Relaxed surfaces of NaBiO3 (C2/m)

Miller indices refer to the conventional cell with roughly a = 5.7 Å, b = 9.8 Å, c = 10.8 Å, beta = 110.4°. A slab's termination, or an adsorbate's site, needn't be the most stable one. Unless it was free, the lattice is the bulk crystal's, which may come from another functional.

A (001) slab (4 Bi, 4 Na and 12 O atoms), relaxed in r2SCAN+rVV10:
20
Lattice="5.5592 0 0 -2.7796 4.8975 0 0 0 24.1842" pbc="T T F"
Na 5.064 0 7.538
O 1.632 0 8.228
O 4.046 1.89 8.195
O 1.267 3.007 8.195
Bi 2.327 1.615 9.381
Bi -0.453 3.283 9.381
O 3.105 0 10.529
O 0.62 1.919 10.604
O 3.399 2.978 10.604
Na 4.408 1.405 12.092
Na 1.629 3.493 12.092
O 2.638 1.919 13.58
O -0.142 2.978 13.58
O 0.152 0 13.655
Bi 0.93 1.615 14.803
Bi -1.849 3.283 14.803
O 1.626 0 15.956
O -0.789 1.89 15.989
O 1.991 3.007 15.989
Na 3.752 0 16.646
